Relaxed structures from a DFT study of Ni on Al's site in ScAl7N8 (Cm)

They can include metastable forms and reference structures, such as a clean host or a free molecule. Learned potentials proposed many of the starting structures, and made any amorphous part.

A periodic cell (Al55N64NiSc8, charge +2, atomic moments summing to 0.9 μB), relaxed in r2SCAN:
128
Lattice="-10.0372 -6.3218 -0.0035 10.0372 -6.3218 0.0035 0.0141 -6.3218 10.9645" pbc="T T T"
N -2.974 -9.481 0.001
Al 0.029 -9.476 0.031
N 2.008 -9.49 0.03
Sc -5.038 -9.444 0.002
Ni -5.071 -6.321 -0.002
N 2.1 -6.322 0.003
Al 5.067 -6.322 0.028
N 7.022 -6.321 0.017
Sc -5.038 -3.201 0.003
N -2.974 -3.162 0.001
Al 0.027 -3.167 0.031
N 2.007 -3.155 0.031
Al -2.472 -11.048 0.95
Al 2.473 -11.098 0.96
N -0.581 -10.956 0.994
N -0.607 -7.976 0.982
Al -7.565 -7.868 0.957
Al -2.483 -7.945 0.965
Al 2.575 -7.885 0.955
Al 7.565 -7.916 0.953
N 4.461 -7.83 0.98
N -5.621 -7.706 1.037
N -5.619 -4.938 1.041
Al 2.574 -4.76 0.955
N 4.461 -4.814 0.979
Al -2.484 -4.698 0.966
N -0.607 -4.668 0.981
N -0.581 -1.687 0.993
Al -4.97 -11.083 2.744
Al 5.067 -7.883 2.748
N -3.069 -11.075 2.759
N 1.937 -11.056 2.767
Al 0.02 -11.042 2.759
N -8.1 -7.909 2.764
Al -4.956 -7.863 2.822
N -3.073 -7.884 2.764
Al 0.036 -7.915 2.751
N 1.945 -7.919 2.752
N 6.969 -7.89 2.763
Al -4.955 -4.777 2.824
N -3.071 -4.759 2.765
Al 0.036 -4.729 2.751
N 1.945 -4.725 2.753
Al 0.02 -1.601 2.759
N -0.622 -9.474 3.545
N 4.397 -6.322 3.531
N -0.621 -3.169 3.544
N -5.539 -9.478 3.646
Al -2.501 -9.488 3.65
N -5.646 -6.321 3.581
Al 2.511 -6.322 3.639
Al -2.434 -12.643 3.66
N -0.515 -12.643 3.67
Al 2.501 -12.643 3.668
Al -7.461 -9.483 3.659
Al 2.577 -9.482 3.662
N 4.499 -9.486 3.651
Al 7.537 -9.477 3.653
Al -2.417 -6.322 3.675
N -0.509 -6.322 3.664
Sc 0.005 -15.802 5.482
N -2.946 -12.644 5.481
Al 0.043 -12.644 5.521
N 1.994 -12.644 5.514
Sc 5.025 -12.644 5.52
N -7.96 -9.48 5.481
Al -4.97 -9.479 5.51
N -3.022 -9.48 5.498
Sc 0.005 -9.485 5.482
N 2.077 -9.486 5.485
Al 5.067 -9.486 5.514
N 7.016 -9.485 5.501
N -2.94 -6.322 5.488
Al 0.053 -6.322 5.512
N 2.007 -6.322 5.498
Sc 5.021 -6.322 5.473
Al -2.454 -14.211 6.417
Al 2.562 -14.239 6.438
Al -2.454 -11.076 6.417
Al 7.592 -11.077 6.434
Al -7.476 -11.046 6.42
Al 2.562 -11.049 6.438
Al -2.445 -7.888 6.43
Al 2.561 -7.919 6.424
N -0.573 -14.129 6.482
N -0.573 -11.158 6.482
N -5.591 -10.969 6.466
N 4.447 -10.961 6.484
N -5.59 -8.004 6.481
N 4.446 -7.996 6.469
N -0.562 -7.81 6.471
N -0.561 -4.833 6.471
N -3.068 -14.249 8.23
Al 0.034 -14.209 8.24
Al -9.997 -11.079 8.227
N -8.078 -11.074 8.239
Al 0.033 -11.079 8.24
Al 5.071 -11.051 8.239
Al -4.957 -11.003 8.206
N -3.068 -11.039 8.231
N 6.975 -11.048 8.243
Al 5.08 -7.964 8.208
Al -4.967 -7.915 8.236
N -3.062 -7.918 8.24
Al 0.04 -7.886 8.23
N 1.959 -7.892 8.242
N 1.944 -14.208 8.253
N 1.944 -11.08 8.253
N -5.626 -9.477 9.042
N 4.41 -9.489 9.045
N -0.609 -6.322 9.02
Al -2.425 -15.81 9.141
Al 2.521 -15.799 9.125
Al -7.485 -12.644 9.131
N -5.514 -12.646 9.106
Al -2.528 -12.645 9.074
N -0.649 -12.644 9.052
Al 2.611 -12.644 9.139
N 4.524 -12.644 9.149
Al 7.543 -12.644 9.12
Al -2.426 -9.477 9.141
Al 2.52 -9.489 9.125
N -0.506 -15.806 9.157
N -0.506 -9.482 9.156
N -7.98 -12.644 10.95
N -3.096 -12.643 10.962
Sc 0.053 -12.644 10.963
Sc 10.001 -12.643 10.965

A periodic cell (Al55N64NiSc8, charge +4, atomic moments summing to 0.9 μB), relaxed in r2SCAN:
128
Lattice="-10.0372 -6.3218 -0.0035 10.0372 -6.3218 0.0035 0.0141 -6.3218 10.9645" pbc="T T T"
N -2.985 -9.491 0.014
Al 0.064 -9.462 0.01
N 1.99 -9.456 0.008
Sc 0.086 -6.341 0.003
N 2.133 -6.308 0.006
Al 5.099 -6.293 0.014
N 7.088 -6.327 0.012
Sc -5.014 -3.182 0.017
N 2.003 -3.177 0.004
N -2.908 -3.15 0.01
Sc -5.046 -9.288 0.066
N -3.008 -6.414 0.124
N -4.194 -6.853 0.203
Al -8.167 -7.923 0.949
Al 2.604 -7.872 0.949
Al 7.642 -7.898 0.944
Al 2.617 -4.753 0.943
N 4.516 -4.736 0.945
Al -2.465 -11.059 0.951
Al 2.435 -10.995 0.991
N -0.567 -10.931 0.997
N -0.52 -7.996 1.007
N 4.494 -7.801 0.965
N -0.563 -4.676 0.979
Al -2.393 -4.605 1.025
N -0.35 -1.656 0.962
Al -2.331 -8.103 1.053
N -5.729 -4.819 1.081
Al -4.945 -11.093 2.728
Al 5.094 -7.885 2.734
N 7.022 -7.896 2.739
N -3.065 -4.775 2.75
N 1.979 -4.724 2.738
Al -0.006 -14.236 2.836
N -3.048 -11.085 2.76
N 1.929 -11.051 2.787
Al 0.023 -11.042 2.774
N -8.105 -7.916 2.783
N -3.037 -7.919 2.777
Al 0.094 -7.923 2.776
N 1.987 -7.919 2.752
Al -4.956 -4.769 2.79
Al 0.077 -4.733 2.753
Al -4.829 -7.901 3.129
N -5.632 -6.349 3.537
N 4.43 -6.321 3.518
N -0.624 -3.183 3.535
N -0.605 -9.474 3.557
Al 2.543 -6.322 3.635
Al -2.432 -12.649 3.676
N -0.519 -12.636 3.687
Al 2.503 -12.643 3.656
Al -7.456 -9.492 3.657
N -5.531 -9.499 3.651
Al -2.461 -9.538 3.687
Al 2.607 -9.476 3.67
N 4.533 -9.491 3.659
Al 7.538 -9.483 3.664
Al -2.381 -6.307 3.685
N -0.488 -6.323 3.653
N -2.956 -12.649 5.489
Al 0.055 -12.64 5.534
N 2.018 -12.637 5.507
N -7.957 -9.471 5.467
N -3.035 -9.489 5.503
Sc 0.023 -9.49 5.493
N 2.087 -9.486 5.477
Al 5.069 -9.475 5.522
N 7.013 -9.485 5.497
N -2.976 -6.324 5.468
Al 0.062 -6.323 5.506
N 2.014 -6.319 5.488
Sc 5.006 -6.326 5.478
Sc 0.006 -3.16 5.481
Sc 4.99 -12.598 5.552
Al -4.973 -9.496 5.558
Al -2.454 -14.223 6.408
Al 2.565 -14.237 6.434
Al -2.458 -11.079 6.412
Al 7.575 -11.077 6.424
Al -7.488 -11.038 6.406
Al 2.566 -11.036 6.442
Al -2.462 -7.885 6.417
Al 2.559 -7.922 6.408
N -0.584 -7.809 6.443
N -0.584 -4.835 6.442
N -0.572 -14.13 6.484
N -0.579 -11.162 6.487
N -5.606 -10.972 6.469
N 4.446 -10.929 6.523
N -5.582 -7.992 6.476
N 4.44 -7.999 6.477
N -3.08 -14.238 8.243
Al 0.064 -14.218 8.231
N 1.964 -14.2 8.248
N -3.091 -11.055 8.248
Al 0.068 -11.079 8.225
N -8.127 -11.042 8.211
Al -4.999 -11.026 8.217
N 6.98 -11.039 8.241
Al -4.965 -7.917 8.242
N -3.061 -7.924 8.232
Al 0.017 -7.9 8.194
N 1.918 -7.922 8.214
Al 5.054 -7.932 8.217
Al 0.012 -4.73 8.192
N 1.968 -11.077 8.255
Al 5.082 -11.026 8.274
Al -2.425 -12.646 8.915
Al -7.561 -12.642 9.003
N -5.671 -12.644 8.994
N -0.611 -6.317 8.979
Al -2.432 -15.81 9.142
Al 2.525 -15.795 9.116
N -0.603 -12.644 9.053
Al 2.635 -12.641 9.138
N 4.547 -12.635 9.149
Al 7.539 -12.644 9.091
N -5.622 -9.482 9.057
Al -2.429 -9.479 9.122
N -0.521 -9.494 9.122
Al 2.534 -9.483 9.111
N 4.438 -9.46 9.124
N -0.521 -15.796 9.156
Sc -0.047 -18.863 10.884
N -7.878 -12.643 10.94
Ni -5.746 -12.568 10.914
Al 0.026 -9.553 10.922

A periodic cell (Al55N64NiSc8, charge +1, atomic moments summing to 1.7 μB), relaxed in r2SCAN:
128
Lattice="-10.0372 -6.3218 -0.0035 10.0372 -6.3218 0.0035 0.0141 -6.3218 10.9645" pbc="T T T"
N -2.98 -9.474 0.005
Al 0.029 -9.483 0.031
N 1.996 -9.493 0.026
Sc -5.044 -9.438 0.002
Ni -4.992 -6.322 0.018
N -2.992 -6.325 0.013
N 2.075 -6.321 0.007
Al 5.059 -6.322 0.021
N 7.015 -6.322 0.021
Sc -5.046 -3.207 0.002
N -2.981 -3.17 0.005
Al 0.028 -3.16 0.031
N 1.996 -3.149 0.027
Al -2.479 -11.042 0.95
Al 2.559 -7.889 0.949
Al 2.559 -4.754 0.949
Al 2.473 -11.103 0.954
N -0.591 -10.961 0.995
N -0.579 -7.995 0.99
Al -7.564 -7.861 0.951
Al -2.456 -7.928 0.957
Al 7.558 -7.924 0.953
N 4.449 -7.83 0.973
N -5.645 -7.717 1.028
N -5.648 -4.927 1.028
N 4.449 -4.815 0.972
Al -2.458 -4.717 0.957
N -0.581 -4.649 0.989
N -0.591 -1.682 0.994
Al -4.982 -11.08 2.738
Al 5.054 -7.885 2.742
N -3.079 -11.076 2.76
N 1.927 -11.055 2.767
Al 0.014 -11.045 2.758
N -8.109 -7.909 2.763
Al -4.967 -7.858 2.801
N -3.078 -7.885 2.76
Al 0.037 -7.919 2.752
N 1.944 -7.918 2.755
N 6.958 -7.889 2.763
Al -4.969 -4.785 2.8
N -3.079 -4.759 2.76
Al 0.036 -4.723 2.752
N 1.943 -4.725 2.755
Al 0.014 -1.597 2.757
N -0.626 -9.478 3.549
N 4.392 -6.322 3.53
N -0.627 -3.165 3.548
N -5.541 -9.474 3.645
Al -2.506 -9.486 3.647
N 4.497 -9.491 3.648
Al 7.531 -9.48 3.65
N -5.654 -6.322 3.582
Al 2.507 -6.322 3.641
Al -2.441 -12.644 3.663
N -0.525 -12.643 3.672
Al 2.494 -12.643 3.664
Al -7.462 -9.481 3.653
Al 2.576 -9.484 3.657
Al -2.424 -6.322 3.668
N -0.514 -6.321 3.664
N -2.957 -12.643 5.484
Al 0.031 -12.643 5.522
N 1.985 -12.643 5.513
Sc 5.02 -12.643 5.519
N -7.963 -9.482 5.475
Al -4.98 -9.477 5.511
N -3.031 -9.482 5.497
Sc 0.001 -9.484 5.483
N 2.074 -9.482 5.479
Al 5.056 -9.486 5.514
N 7.005 -9.483 5.5
Sc 10.038 -9.481 5.486
N -2.947 -6.321 5.484
Al 0.041 -6.321 5.515
N 1.996 -6.321 5.498
Sc 5.01 -6.321 5.476
Al -2.464 -14.21 6.424
Al 2.551 -14.241 6.435
Al -2.463 -11.077 6.425
Al 7.578 -11.075 6.433
Al -7.484 -11.048 6.424
Al 2.551 -11.045 6.435
Al -2.459 -7.89 6.429
Al 2.554 -7.916 6.427
N -0.582 -14.133 6.477
N -0.581 -11.153 6.477
N -5.598 -10.967 6.467
N 4.435 -10.962 6.484
N -5.602 -8.002 6.48
N 4.439 -7.997 6.471
N -0.576 -7.81 6.471
N -0.577 -4.832 6.47
N -3.073 -14.241 8.238
Al 0.037 -14.206 8.235
N 1.946 -14.212 8.248
N -8.093 -11.074 8.236
Al 0.037 -11.081 8.235
N 1.946 -11.075 8.248
Al -4.971 -11.027 8.218
N -3.073 -11.047 8.239
Al 5.059 -11.043 8.24
N 6.964 -11.044 8.244
Al -4.978 -7.921 8.237
N -3.073 -7.921 8.24
Al 0.032 -7.885 8.23
N 1.945 -7.891 8.24
Al 5.066 -7.937 8.222
Al 0.032 -4.757 8.229
N -0.62 -12.644 9.032
N -5.635 -9.483 9.041
N 4.402 -9.481 9.045
N -0.628 -6.321 9.015
Al -2.432 -15.805 9.145
Al 2.512 -15.805 9.126
Al -7.481 -12.643 9.136
N -5.553 -12.643 9.105
Al -2.501 -12.645 9.104
Al 2.591 -12.644 9.144
N 4.508 -12.643 9.144
Al 7.527 -12.644 9.12
Al -2.432 -9.482 9.145
Al 2.512 -9.482 9.126
N -0.514 -15.804 9.153
N -0.513 -9.482 9.153
N -8.011 -12.643 10.951
Sc 0.016 -12.644 10.962
Sc 9.985 -12.643 10.96

A periodic cell (Al27N32NiSc4, charge +3), relaxed in r2SCAN:
64
Lattice="-5.0116 6.3218 5.4805 5.0116 6.3218 -5.4805 -5.0257 6.3218 -5.484" pbc="T T T"
Al 0.007 11.032 -8.067
Al -2.49 9.416 -7.266
N -0.628 9.445 -7.349
N -0.535 12.633 -7.264
Al -2.42 12.665 -7.26
Al -2.524 15.785 -7.3
Sc 4.798 6.382 -5.496
N 2.062 9.467 -5.461
N -2.959 12.64 -5.454
N -3.053 15.777 -5.458
N 2.341 6.312 -5.41
Sc -0.015 9.426 -5.409
Al -4.949 9.467 -5.426
N -3.02 9.456 -5.436
Sc -5.034 12.652 -5.407
Ni 0.487 6.46 -5.072
Al -2.526 7.825 -4.503
Al 2.636 7.999 -4.461
N -5.624 10.946 -4.512
Al -2.45 11.065 -4.535
N -0.579 11.155 -4.501
Al -2.446 14.207 -4.532
N -5.66 14.316 -4.46
N -0.636 7.738 -4.395
N -5.548 8.046 -4.415
N -5.392 17.25 -4.441
Al -4.955 10.867 -2.827
Al -4.967 14.313 -2.757
N -3.083 4.708 -2.67
N 2.007 4.723 -2.696
Al -4.952 7.878 -2.66
N -3.066 7.887 -2.679
Al 0.023 7.865 -2.657
N 1.933 7.874 -2.698
N -3.094 11.039 -2.711
Al 0.013 11.044 -2.745
N -3.087 14.215 -2.708
Al 0.189 4.745 -2.392
N -0.588 12.652 -2.01
N -0.608 6.275 -1.893
N -5.629 9.439 -1.863
N -5.655 12.559 -1.941
Al -2.462 12.626 -1.881
Al -2.448 3.143 -1.794
N -0.518 3.144 -1.823
Al -2.507 6.301 -1.804
Al -2.47 9.465 -1.795
N -0.557 9.468 -1.803
Al -7.713 12.602 -1.829
N -5.444 12.039 -0.754
N -3.033 6.32 0.039
Al -0.003 9.399 -0.001
N -2.996 9.522 0.042
Sc -5.092 9.726 0.041
N -8.105 12.621 0.006
Al -4.978 6.355 0.051
Al -2.49 4.725 0.946
N -5.57 7.935 0.938
Al -2.52 7.913 0.952
Al -8.226 11.048 0.963
Al -2.332 10.99 1
Al -4.974 7.902 2.702
N -3.096 4.699 2.76
N -3.081 7.881 2.772

A periodic cell (Al27N32NiSc4, charge -3), relaxed in r2SCAN:
64
Lattice="-5.0116 6.3218 5.4805 5.0116 6.3218 -5.4805 -5.0257 6.3218 -5.484" pbc="T T T"
Al 0.018 11.029 -8.174
N -0.644 9.463 -7.403
Al -2.517 9.469 -7.308
Al -2.444 12.645 -7.295
N -0.541 12.642 -7.294
Sc 0.026 9.284 -5.465
Al -5.008 9.466 -5.458
N -3.074 9.478 -5.473
N 2.115 9.496 -5.485
N -2.924 12.643 -5.462
Al -4.987 15.82 -5.455
N -3.053 15.817 -5.469
Sc -5.003 12.645 -5.418
Ni 0.465 6.429 -5.1
Al -2.438 11.039 -4.555
Al -2.438 14.244 -4.553
Al -2.556 7.85 -4.532
Al 2.514 7.896 -4.544
N -5.603 10.945 -4.519
N -0.559 11.099 -4.55
N -5.602 14.347 -4.516
N -0.758 7.842 -4.365
N -5.595 8.022 -4.448
N -5.572 17.257 -4.439
N -3.072 11.032 -2.753
Al 0.037 11.06 -2.779
N -3.103 4.741 -2.683
N 1.954 4.749 -2.692
Al 0.029 4.8 -2.738
Al 0.031 7.843 -2.737
Al -5.009 7.935 -2.701
N -3.12 7.912 -2.674
N 1.956 7.9 -2.678
Al -5.004 11.067 -2.742
Al -5.004 14.22 -2.732
N -3.07 14.252 -2.75
N -5.626 12.641 -2.067
N -0.6 12.645 -2.062
N -5.655 9.506 -1.929
Al -2.493 12.64 -1.888
N -0.518 3.149 -1.821
Al -2.428 3.168 -1.826
Al -2.508 6.327 -1.814
N -0.625 6.321 -1.847
Al -7.526 9.501 -1.83
Al -2.43 9.481 -1.819
N -0.518 9.496 -1.811
Al -7.453 12.644 -1.82
Al -4.984 6.316 0.029
N -3.032 6.326 0.04
N -2.917 9.485 0.006
Sc -5.005 9.655 0.013
N -8.105 12.643 -0.027
N -2.582 12.62 -0.038
Sc -0.215 12.639 -0.029
Al -2.453 4.722 0.947
N -5.572 7.855 0.93
Al -2.454 7.928 0.949
Al -7.528 11.127 0.946
Al -2.452 11.053 0.952
N -5.714 11.144 1.089
N -3.086 4.737 2.744
Al -4.973 7.905 2.7
N -3.084 7.909 2.745

A periodic cell (Al55N64NiSc8, charge -3), relaxed in r2SCAN:
128
Lattice="-10.0372 -6.3218 -0.0035 10.0372 -6.3218 0.0035 0.0141 -6.3218 10.9645" pbc="T T T"
N -2.951 -9.493 0.006
Al 0.014 -9.492 0.032
Sc -5.046 -9.393 0.002
Sc -0.225 -6.324 0.001
N 1.979 -6.329 0.003
Al 5.021 -6.34 0.036
N 6.985 -6.316 0.018
Al 0.011 -3.151 0.04
N 1.96 -3.151 0.008
Ni -4.542 -6.021 0.355
Al 2.487 -11.089 0.945
Al -2.493 -11.049 0.941
Al -7.466 -7.856 0.932
Al 2.534 -7.902 0.918
Al 7.561 -7.908 0.947
Al 2.52 -4.761 0.924
Al -2.533 -4.743 0.93
N -0.61 -10.984 0.998
N -0.553 -8.056 1.038
Al -2.452 -7.937 0.958
N 4.429 -7.85 0.964
N -5.648 -7.848 1.043
N 4.418 -4.831 0.972
N -0.579 -4.601 1.025
N -0.593 -1.651 1.003
N -5.776 -4.749 1.113
Al -10.012 -7.909 2.749
Al 5.027 -7.913 2.729
Al -4.979 -7.845 2.715
Al -4.96 -4.807 2.716
Al 0.037 -4.71 2.75
Al 5.026 -4.748 2.735
N -3.093 -11.074 2.759
Al -0.005 -11.05 2.76
N 1.876 -11.055 2.785
N -8.121 -7.904 2.763
N -3.061 -7.889 2.781
Al 0.055 -7.937 2.76
N 1.959 -7.929 2.767
N 6.947 -7.889 2.762
N -3.04 -4.741 2.817
N 1.949 -4.722 2.766
N 4.404 -6.328 3.547
Al 2.509 -12.638 3.638
Al -7.443 -9.465 3.643
Al -2.522 -9.478 3.648
N -0.642 -9.488 3.566
Al 2.601 -9.508 3.648
N -5.652 -6.327 3.593
Al 2.522 -6.325 3.637
N -0.618 -3.145 3.564
Al -2.471 -12.646 3.66
N -0.558 -12.645 3.672
N -5.531 -9.472 3.667
N 4.511 -9.502 3.677
Al 7.535 -9.477 3.655
Al -2.418 -6.318 3.661
N -0.496 -6.325 3.672
N -2.966 -12.642 5.486
Al 0.025 -12.644 5.506
N 1.973 -12.645 5.503
N -7.965 -9.476 5.474
Al -4.985 -9.465 5.496
N -3.03 -9.474 5.501
Sc 0.007 -9.48 5.48
N 2.071 -9.491 5.478
Al 5.06 -9.504 5.494
N 7.016 -9.486 5.51
Sc -5.002 -6.324 5.49
N -2.931 -6.324 5.49
Al 0.05 -6.322 5.516
N 2.006 -6.322 5.504
Sc 4.989 -6.323 5.508
Sc 0.007 -3.164 5.484
Al -2.473 -14.213 6.428
Al 2.559 -14.236 6.43
Al -2.473 -11.071 6.426
Al 2.561 -11.053 6.428
Al 7.574 -11.077 6.436
Al -7.463 -11.038 6.438
N -5.59 -10.928 6.435
N 4.445 -8.042 6.429
Al -2.463 -7.888 6.432
Al 2.573 -7.929 6.437
N -0.587 -14.136 6.455
N -0.587 -11.149 6.45
N 4.44 -10.982 6.476
N -5.6 -7.986 6.475
N -0.582 -7.806 6.468
N -0.583 -4.839 6.469
N -3.078 -14.247 8.221
Al 0.039 -14.209 8.219
N 1.942 -14.22 8.231
N -8.127 -11.065 8.225
Al -4.991 -11.068 8.23
Al 0.042 -11.077 8.215
N 1.945 -11.074 8.229
N -3.063 -11.038 8.223
Al 5.031 -11.041 8.248
N 6.947 -11.049 8.243
Al -5.004 -7.934 8.248
N -3.088 -7.914 8.233
Al 0.031 -7.884 8.229
N 1.915 -7.9 8.225
Al 5.035 -7.905 8.214
Al 0.025 -4.757 8.232
N -5.612 -12.651 8.868
N -0.59 -12.641 8.948
N -5.656 -9.492 9.015
N 4.379 -9.477 9.011
N -0.65 -6.323 9.01
Al -2.454 -15.792 9.148
N -0.539 -15.803 9.139
Al 2.512 -15.818 9.131
Al -7.414 -12.643 9.125
Al -2.502 -12.648 9.104
N 4.477 -12.647 9.148
Al 7.51 -12.645 9.128
Al -2.431 -9.484 9.143
N -0.516 -9.482 9.132
Al 2.505 -9.473 9.126
Al 2.541 -12.647 9.164
N -2.588 -12.701 10.946
N -8.017 -12.646 10.933
N 1.943 -15.812 10.962
Sc 10.018 -12.645 10.953
Sc -4.967 -9.647 10.958
N -2.872 -9.437 10.953

A periodic cell (Al55N64NiSc8, charge -3), relaxed in r2SCAN:
128
Lattice="-10.0372 -6.3218 -0.0035 10.0372 -6.3218 0.0035 0.0141 -6.3218 10.9645" pbc="T T T"
N -2.934 -9.488 0.003
Al 0.031 -9.498 0.04
N 1.964 -9.486 0.01
N -8.061 -6.295 0.012
N -2.57 -6.311 0.034
Sc -0.197 -6.321 0.004
N 1.998 -6.317 0.007
Al 5.022 -6.314 0.038
N 6.989 -6.324 0.021
Sc 9.986 -6.319 0.007
Sc -5.048 -3.247 0.009
N -2.951 -3.168 0.01
N 1.963 -3.151 0.005
Al 0.042 -3.144 0.039
Al -2.494 -11.04 0.947
Al -7.469 -7.865 0.928
Al -2.456 -7.91 0.942
Al 2.528 -7.883 0.932
Al 7.546 -7.926 0.949
Al 2.541 -4.747 0.929
Al 2.558 -11.087 0.955
N -0.61 -10.977 1.01
N -0.542 -8.052 1.034
N 4.423 -7.817 0.983
N 4.427 -4.816 0.976
Al -2.434 -4.729 0.955
N -0.533 -4.588 1.035
N -0.61 -1.668 1.003
N -5.667 -4.776 1.052
N -5.672 -7.931 1.172
Al -5.007 -11.06 2.732
Al 5.032 -7.896 2.746
Al -4.993 -4.781 2.722
N -3.088 -11.072 2.766
Al 0.02 -11.05 2.758
N 1.913 -11.053 2.785
N -8.134 -7.91 2.773
Al -4.964 -7.879 2.789
N -3.052 -7.885 2.782
Al 0.058 -7.933 2.762
N 1.963 -7.921 2.777
N 6.948 -7.893 2.767
N -3.069 -4.762 2.77
Al 0.064 -4.709 2.763
N 1.967 -4.719 2.777
Al 0.016 -1.596 2.755
Al 2.512 -12.649 3.643
Al -2.504 -9.481 3.648
N -0.622 -9.488 3.57
Al 7.52 -9.492 3.649
N -5.643 -6.317 3.59
N 4.414 -6.32 3.564
N -0.634 -3.158 3.564
Al -2.462 -12.643 3.663
N -0.548 -12.644 3.672
Al -7.439 -9.462 3.654
N -5.528 -9.48 3.699
Al 2.601 -9.498 3.663
N 4.511 -9.49 3.685
Al -2.415 -6.32 3.656
N -0.493 -6.32 3.674
Al 2.534 -6.32 3.651
N -2.955 -12.646 5.49
Al 0.03 -12.648 5.51
N 1.978 -12.649 5.504
N -7.967 -9.48 5.483
Al -4.973 -9.469 5.506
N -3.018 -9.477 5.507
Sc 0.016 -9.481 5.491
N 2.08 -9.489 5.491
Al 5.06 -9.499 5.516
N 7.017 -9.497 5.506
Sc -4.993 -6.33 5.486
N -2.921 -6.326 5.486
Al 0.057 -6.325 5.522
N 2.011 -6.327 5.514
Sc 5.003 -6.332 5.529
Sc 0.006 -3.167 5.485
Al -2.469 -14.218 6.436
Al 2.559 -14.238 6.433
Al -2.461 -11.079 6.435
Al 2.563 -11.059 6.433
Al 7.583 -11.083 6.439
Al -7.467 -11.043 6.446
N -5.594 -10.928 6.429
Al -2.454 -7.89 6.438
N -0.582 -14.141 6.456
N -0.579 -11.152 6.457
N 4.443 -10.999 6.458
N -5.596 -7.988 6.476
N 4.459 -8.038 6.469
Al 2.588 -7.93 6.457
N -0.575 -7.809 6.476
N -0.574 -4.842 6.474
N -3.055 -14.255 8.229
Al 0.036 -14.213 8.222
N 1.941 -14.22 8.234
N -8.12 -11.074 8.237
Al 0.037 -11.085 8.224
N 1.935 -11.081 8.23
Al 5.043 -11.075 8.227
N 6.959 -11.061 8.241
Al -4.975 -11.012 8.193
N -3.06 -11.038 8.234
Al -5 -7.927 8.247
N -3.083 -7.922 8.243
Al 0.034 -7.887 8.241
N 1.918 -7.902 8.24
Al 0.034 -4.764 8.239
Al -4.99 -14.242 8.301
N -5.604 -12.581 8.817
N -0.596 -12.649 8.96
N 4.366 -9.553 8.96
N -5.655 -9.48 9.014
N -0.644 -6.326 9.018
N -0.521 -15.811 9.146
Al 2.507 -15.819 9.129
N 4.481 -12.659 9.148
Al 7.518 -12.649 9.131
N -0.523 -9.485 9.148
Al 2.518 -9.481 9.125
Al -2.438 -15.801 9.151
Al -7.418 -12.662 9.16
Al -2.517 -12.655 9.151
Al 2.545 -12.647 9.163
Al -2.437 -9.493 9.157
Ni -5.289 -13.13 10.636
Sc -5.023 -15.68 10.907

A periodic cell (Al27N32NiSc4, charge -3), relaxed in r2SCAN:
64
Lattice="-5.0116 6.3218 5.4805 5.0116 6.3218 -5.4805 -5.0257 6.3218 -5.484" pbc="T T T"
Al 0.039 11.044 -8.189
N -0.649 9.491 -7.426
Al -2.517 9.488 -7.321
Al -2.435 12.66 -7.314
N -0.525 12.656 -7.308
N -3.077 6.337 -5.493
Sc 0.029 9.334 -5.495
N -3.042 9.494 -5.48
N 2.119 9.497 -5.468
N -2.913 12.656 -5.481
N -3.042 15.818 -5.476
N 2.423 6.334 -5.412
Al -4.972 9.497 -5.445
Sc -4.989 12.658 -5.431
Al -4.972 15.816 -5.449
Al -2.422 11.062 -4.557
N -0.546 11.129 -4.552
Al -2.419 14.25 -4.557
Al -2.485 7.864 -4.54
Al 2.594 7.936 -4.517
N -5.588 10.975 -4.495
N -5.587 14.341 -4.494
N -0.669 7.865 -4.404
N -5.548 8.053 -4.448
N -5.549 17.258 -4.45
N -3.051 11.038 -2.762
Al 0.018 11.086 -2.771
N -3.046 14.277 -2.76
N -3.081 4.748 -2.684
Al 0.023 4.79 -2.74
N 1.945 4.769 -2.709
Al -4.971 7.948 -2.706
N -3.079 7.922 -2.683
Al 0.025 7.879 -2.741
N 1.946 7.907 -2.71
Al -4.983 11.087 -2.695
Al -4.977 14.226 -2.694
N -5.673 12.658 -2.029
N -0.635 12.659 -2.03
N -0.604 6.336 -1.872
N -5.66 9.5 -1.944
Al -2.414 3.175 -1.818
N -0.507 3.165 -1.802
Al -2.486 6.334 -1.82
Al -7.529 9.507 -1.837
Al -2.414 9.499 -1.822
N -0.507 9.506 -1.806
Al -7.498 12.653 -1.815
Al -2.57 12.655 -1.812
Ni -4.622 12.66 -0.249
Al -4.971 6.336 0.022
N -3.016 6.338 0.031
N -2.892 9.495 0.009
Sc -4.983 9.658 -0.013
Sc -0.201 12.656 -0.015
N -5.555 7.864 0.932
Al -7.497 11.129 0.939
Al -2.443 4.739 0.953
Al -2.442 7.935 0.955
Al -2.419 11.053 0.964
N -5.681 11.127 1.077
N -3.1 4.746 2.741
Al -4.989 7.908 2.712
N -3.095 7.921 2.744
